Relaxed structures from a DFT study of these cases:
- Hf in place of one Si atom in the top plane of the Si-terminated tetragonal WSi2(112) surface
- Hf in place of one Si atom 0.5 Å below the Si-terminated tetragonal WSi2(112) surface
- Hf in place of one Si atom 2.5 Å below the Si-terminated tetragonal WSi2(112) surface
- Hf in place of one Si atom 4.4 Å below the Si-terminated tetragonal WSi2(112) surface

They can include metastable forms, forms that only their symmetry keeps from distorting, and reference structures, such as a clean host or a free molecule. Many lattices were held, and may come from another functional. Learned potentials proposed many of the starting structures, and made any amorphous part.

A slab (1 Hf, 47 Si and 20 W atoms), relaxed in rev-vdW-DF2 with the first 20 atoms held:
68
Lattice="9.1245 0 0 -4.5622 9.0855 0 0 0 24" pbc="T T F"
Si 2.281 3.577 5.5
Si 6.843 3.577 5.5
Si -2.281 8.12 5.5
Si 2.281 8.12 5.5
Si 0 2.423 6.17
Si 4.562 2.423 6.17
Si 0 6.966 6.17
Si 4.562 6.966 6.17
W 2.281 1.302 6.821
W 6.843 1.302 6.821
W -2.281 5.844 6.821
W 2.281 5.844 6.821
Si 0 0.18 7.473
Si 4.562 0.18 7.473
Si 0 4.723 7.473
Si 4.562 4.723 7.473
Si 2.281 3.569 8.143
Si 6.843 3.569 8.143
Si -2.281 8.111 8.143
Si 2.281 8.111 8.143
W 0 2.439 8.815
W 4.563 2.439 8.815
W -0.001 6.98 8.813
W 4.562 6.981 8.814
Si 2.281 1.303 9.422
Si 6.843 1.298 9.416
Si -2.282 5.844 9.415
Si 2.281 5.844 9.42
Si 0.002 0.156 10.111
Si 4.564 0.156 10.111
Si 0.002 4.697 10.111
Si 4.563 4.697 10.112
W 2.282 3.574 10.761
W 6.844 3.568 10.769
W -2.28 8.11 10.761
W 2.281 8.107 10.761
Si 0.001 2.449 11.466
Si 4.563 2.45 11.467
Si 0 6.988 11.46
Si 4.564 6.987 11.46
Si 2.283 1.302 12.101
Si 6.844 1.298 12.084
Si -2.279 5.833 12.077
Si 2.283 5.828 12.101
W 0.012 0.163 12.729
W 4.549 0.166 12.73
W 0.009 4.701 12.751
W 4.561 4.701 12.754
Si 2.287 8.081 13.339
Si 2.284 3.539 13.354
Si 6.845 3.556 13.365
Si -2.278 8.11 13.352
Si -0.011 6.999 14.204
Si 4.557 6.999 14.208
Si -0.012 2.486 14.301
Si 4.581 2.486 14.304
W 6.848 1.209 14.614
W -2.276 5.825 14.62
W 2.285 1.279 14.666
W 2.285 5.777 14.674
Si -0.035 0.173 15.342
Si 4.535 0.177 15.342
Si -0.012 4.77 15.417
Si 4.569 4.771 15.421
Si 2.081 8.009 15.844
Si 2.26 3.481 15.872
Si -2.482 8.028 15.867
Hf 6.833 3.433 16.114

A slab (1 Hf, 47 Si and 20 W atoms), relaxed in rev-vdW-DF2 with the first 20 atoms held:
68
Lattice="9.1245 0 0 -4.5622 9.0855 0 0 0 24" pbc="T T F"
Si 2.281 3.577 5.5
Si 6.843 3.577 5.5
Si -2.281 8.12 5.5
Si 2.281 8.12 5.5
Si 0 2.423 6.17
Si 4.562 2.423 6.17
Si 0 6.966 6.17
Si 4.562 6.966 6.17
W 2.281 1.302 6.821
W 6.843 1.302 6.821
W -2.281 5.844 6.821
W 2.281 5.844 6.821
Si 0 0.18 7.473
Si 4.562 0.18 7.473
Si 0 4.723 7.473
Si 4.562 4.723 7.473
Si 2.281 3.569 8.143
Si 6.843 3.569 8.143
Si -2.281 8.111 8.143
Si 2.281 8.111 8.143
W 0 2.439 8.82
W 4.562 2.437 8.817
W 0.001 6.98 8.819
W 4.562 6.981 8.805
Si 2.279 1.303 9.424
Si 6.844 1.303 9.424
Si -2.28 5.845 9.416
Si 2.279 5.845 9.416
Si 4.563 0.148 10.105
Si 0.001 0.16 10.113
Si 0.001 4.695 10.113
Si 4.563 4.694 10.104
W 2.29 3.573 10.774
W 6.836 3.573 10.774
W -2.279 8.115 10.775
W 2.28 8.115 10.776
Si 4.563 2.423 11.45
Si 4.563 6.989 11.398
Si 0 2.45 11.472
Si 0 6.99 11.453
Si 2.279 1.302 12.099
Si 6.849 1.303 12.099
Si -2.266 5.843 12.098
Si 2.269 5.843 12.097
W 0.001 0.157 12.718
W 0.002 4.701 12.739
W 4.564 4.694 12.717
W 4.564 0.143 12.756
Si 2.257 3.562 13.375
Si 6.87 3.562 13.374
Si -2.292 8.126 13.411
Si 2.292 8.126 13.41
Si 4.563 6.825 13.937
Si 4.561 2.481 14.229
Si 0.002 6.986 14.165
Si 0 2.418 14.396
W 2.322 1.293 14.666
W 6.805 1.292 14.666
W -2.277 5.849 14.69
W 2.281 5.85 14.688
Si 4.564 0.226 15.365
Si -0.003 4.726 15.355
Si 4.554 4.721 15.352
Hf 4.561 8.871 15.489
Si 2.286 3.511 15.926
Si 6.741 3.508 15.922
Si -1.994 8.077 16.009
Si 1.996 8.076 16.008

A slab (1 Hf, 47 Si and 20 W atoms), relaxed in rev-vdW-DF2 with the first 20 atoms held:
68
Lattice="9.1245 0 0 -4.5622 9.0855 0 0 0 24" pbc="T T F"
Si 2.281 3.577 5.5
Si 6.843 3.577 5.5
Si -2.281 8.12 5.5
Si 2.281 8.12 5.5
Si 0 2.423 6.17
Si 4.562 2.423 6.17
Si 0 6.966 6.17
Si 4.562 6.966 6.17
W 2.281 1.302 6.821
W 6.843 1.302 6.821
W -2.281 5.844 6.821
W 2.281 5.844 6.821
Si 0 0.18 7.473
Si 4.562 0.18 7.473
Si 0 4.723 7.473
Si 4.562 4.723 7.473
Si 2.281 3.569 8.143
Si 6.843 3.569 8.143
Si -2.281 8.111 8.143
Si 2.281 8.111 8.143
W 0 2.437 8.809
W 4.563 2.436 8.815
W 0 6.982 8.822
W 4.562 6.983 8.811
Si 2.283 1.298 9.415
Si 6.841 1.297 9.415
Si -2.281 5.843 9.42
Si 2.279 5.843 9.421
Si 0.002 0.156 10.131
Si 4.564 0.153 10.11
Si 0.001 4.703 10.105
Si 4.563 4.697 10.113
W 2.287 3.573 10.761
W 6.839 3.573 10.761
W -2.292 8.111 10.773
W 2.293 8.111 10.774
Si 0.001 2.442 11.41
Si 4.562 6.983 11.43
Si 4.562 2.434 11.459
Si 0 7.002 11.493
Si 2.275 1.297 12.078
Si 6.853 1.296 12.077
Si -2.258 5.837 12.115
Si 2.262 5.835 12.117
W 4.565 0.168 12.72
W 0.002 4.68 12.72
W 4.565 4.701 12.736
W 0.001 0.15 12.771
Si 2.316 3.556 13.377
Si 6.812 3.555 13.37
Si -2.183 8.105 13.374
Si 2.185 8.103 13.375
Si 0.004 2.426 13.95
Si 4.566 6.894 14.034
Si 4.562 2.477 14.315
Si 0.004 7.064 14.496
W 2.302 1.291 14.64
W 6.832 1.294 14.642
W -2.294 5.814 14.692
W 2.299 5.812 14.692
Si -0.001 4.728 15.332
Si 4.567 0.228 15.404
Si 4.56 4.69 15.376
Si -3.042 8.111 15.694
Si 3.062 8.111 15.689
Si 6.94 3.508 15.927
Si 2.123 3.505 15.953
Hf 0.012 1.288 16.255

A slab (1 Hf, 47 Si and 20 W atoms), relaxed in rev-vdW-DF2 with the first 20 atoms held:
68
Lattice="9.1245 0 0 -4.5622 9.0855 0 0 0 24" pbc="T T F"
Si 2.281 3.577 5.5
Si 6.843 3.577 5.5
Si -2.281 8.12 5.5
Si 2.281 8.12 5.5
Si 0 2.423 6.17
Si 4.562 2.423 6.17
Si 0 6.966 6.17
Si 4.562 6.966 6.17
W 2.281 1.302 6.821
W 6.843 1.302 6.821
W -2.281 5.844 6.821
W 2.281 5.844 6.821
Si 0 0.18 7.473
Si 4.562 0.18 7.473
Si 0 4.723 7.473
Si 4.562 4.723 7.473
Si 2.281 3.569 8.143
Si 6.843 3.569 8.143
Si -2.281 8.111 8.143
Si 2.281 8.111 8.143
W 0.004 2.434 8.824
W 4.557 2.435 8.824
W 0.003 6.987 8.807
W 4.561 6.988 8.811
Si 2.28 1.3 9.43
Si 6.843 1.29 9.414
Si -2.281 5.849 9.417
Si 2.281 5.838 9.413
Si 0.006 0.159 10.118
Si 4.557 0.156 10.114
Si 0.009 4.708 10.1
Si 4.56 4.706 10.107
W 6.845 3.575 10.693
W 2.282 3.559 10.769
W -2.284 8.102 10.77
W 2.284 8.109 10.768
Si -0.02 2.459 11.5
Si 4.59 2.451 11.499
Si -0.003 6.995 11.464
Si 4.567 6.992 11.471
Si 6.838 1.176 12.08
Si 2.283 1.289 12.113
Si -2.279 5.825 12.107
Si 2.29 5.835 12.098
W 4.52 4.73 12.717
W 0.064 4.758 12.698
W 0.014 0.146 12.763
W 4.55 0.137 12.753
Hf 6.894 3.442 13.443
Si 2.292 3.532 13.369
Si -2.282 8.079 13.377
Si 2.278 8.059 13.394
Si 4.55 6.977 14.23
Si 0.003 6.977 14.255
Si 0.016 2.349 14.44
Si 4.531 2.415 14.374
W 2.29 1.254 14.675
W 2.289 5.764 14.681
W -2.286 5.851 14.714
W 6.833 1.114 14.802
Si 0.014 0.079 15.417
Si 4.513 0.104 15.387
Si -0.122 4.69 15.351
Si 4.558 4.74 15.381
Si 1.973 3.472 15.893
Si 2.178 7.945 15.933
Si -2.349 8.006 15.942
Si 6.382 3.396 16.168

A slab (1 Hf, 47 Si and 20 W atoms), relaxed in rev-vdW-DF2 with the first 20 atoms held:
68
Lattice="9.1245 0 0 -4.5622 9.0855 0 0 0 24" pbc="T T F"
Si 2.281 3.577 5.5
Si 6.843 3.577 5.5
Si -2.281 8.12 5.5
Si 2.281 8.12 5.5
Si 0 2.423 6.17
Si 4.562 2.423 6.17
Si 0 6.966 6.17
Si 4.562 6.966 6.17
W 2.281 1.302 6.821
W 6.843 1.302 6.821
W -2.281 5.844 6.821
W 2.281 5.844 6.821
Si 0 0.18 7.473
Si 4.562 0.18 7.473
Si 0 4.723 7.473
Si 4.562 4.723 7.473
Si 2.281 3.569 8.143
Si 6.843 3.569 8.143
Si -2.281 8.111 8.143
Si 2.281 8.111 8.143
W 0.005 2.435 8.824
W 4.559 2.434 8.825
W 0.001 6.987 8.811
W 4.559 6.988 8.806
Si 2.281 1.3 9.43
Si 6.842 1.29 9.414
Si -2.284 5.849 9.417
Si 2.28 5.838 9.413
Si 0.008 0.157 10.114
Si 4.559 0.159 10.118
Si 0.005 4.706 10.107
Si 4.557 4.708 10.1
W 6.843 3.574 10.692
W 2.285 3.559 10.768
W -2.278 8.101 10.77
W 2.279 8.108 10.768
Si -0.027 2.451 11.5
Si 4.583 2.458 11.503
Si -0.007 6.99 11.472
Si 4.564 6.996 11.464
Si 6.854 1.174 12.079
Si 2.285 1.289 12.113
Si -2.28 5.824 12.106
Si 2.274 5.834 12.097
W 0.045 4.726 12.715
W 4.501 4.761 12.698
W 0.017 0.139 12.755
W 4.554 0.145 12.762
Hf 6.788 3.44 13.441
Si 2.277 3.531 13.37
Si -2.276 8.076 13.375
Si 2.287 8.057 13.395
Si 0.016 6.974 14.229
Si 4.563 6.977 14.252
Si 0.037 2.414 14.369
Si 4.551 2.346 14.455
W 2.28 1.253 14.675
W -2.27 5.848 14.715
W 2.281 5.763 14.681
W 6.86 1.112 14.804
Si 0.053 0.103 15.391
Si 4.553 0.07 15.411
Si 0.012 4.735 15.377
Si 4.688 4.69 15.353
Si 2.589 3.47 15.895
Si 2.372 7.945 15.936
Si -2.236 8.006 15.939
Si 7.313 3.39 16.165

A slab (1 Hf, 47 Si and 20 W atoms), relaxed in rev-vdW-DF2 with the first 20 atoms held:
68
Lattice="9.1245 0 0 -4.5622 9.0855 0 0 0 24" pbc="T T F"
Si 2.281 3.577 5.5
Si 6.843 3.577 5.5
Si -2.281 8.12 5.5
Si 2.281 8.12 5.5
Si 0 2.423 6.17
Si 4.562 2.423 6.17
Si 0 6.966 6.17
Si 4.562 6.966 6.17
W 2.281 1.302 6.821
W 6.843 1.302 6.821
W -2.281 5.844 6.821
W 2.281 5.844 6.821
Si 0 0.18 7.473
Si 4.562 0.18 7.473
Si 0 4.723 7.473
Si 4.562 4.723 7.473
Si 2.281 3.569 8.143
Si 6.843 3.569 8.143
Si -2.281 8.111 8.143
Si 2.281 8.111 8.143
W 0 2.427 8.809
W 4.563 2.44 8.806
W -0.001 6.986 8.804
W 4.563 6.965 8.817
Si 2.308 1.308 9.427
Si 6.818 1.308 9.427
Si -2.286 5.839 9.414
Si 2.285 5.84 9.413
Si 0.003 0.154 10.085
Si 4.565 0.181 10.142
Si 0 4.692 10.096
Si 4.563 4.669 10.137
W 2.239 3.598 10.753
W 6.886 3.596 10.755
W -2.286 8.098 10.752
W 2.289 8.098 10.751
Si 0.003 6.94 11.415
Si 4.565 7.016 11.436
Si 0 2.439 11.455
Hf 4.561 2.48 11.901
Si 2.213 1.232 12.086
Si 6.912 1.231 12.087
Si -2.259 5.855 12.1
Si 2.264 5.856 12.1
W 0.002 0.165 12.748
W 0.003 4.684 12.739
W 4.566 4.911 12.826
W 0.002 9.06 12.76
Si 2.324 3.567 13.361
Si 6.803 3.565 13.366
Si -2.277 8.069 13.362
Si 2.286 8.071 13.364
Si 0.001 2.471 14.219
Si -0.005 6.951 14.244
Si 4.554 7.055 14.272
W 2.301 1.272 14.656
W 6.831 1.27 14.657
Si 4.567 2.506 14.734
W -2.286 5.791 14.69
W 2.296 5.795 14.69
Si 4.535 0.106 15.374
Si -0.018 0.22 15.38
Si 0 4.714 15.35
Si 4.563 4.784 15.454
Si 2.155 3.465 15.909
Si 6.925 3.468 15.92
Si -2.448 8.017 15.869
Si 2.16 8.023 15.875
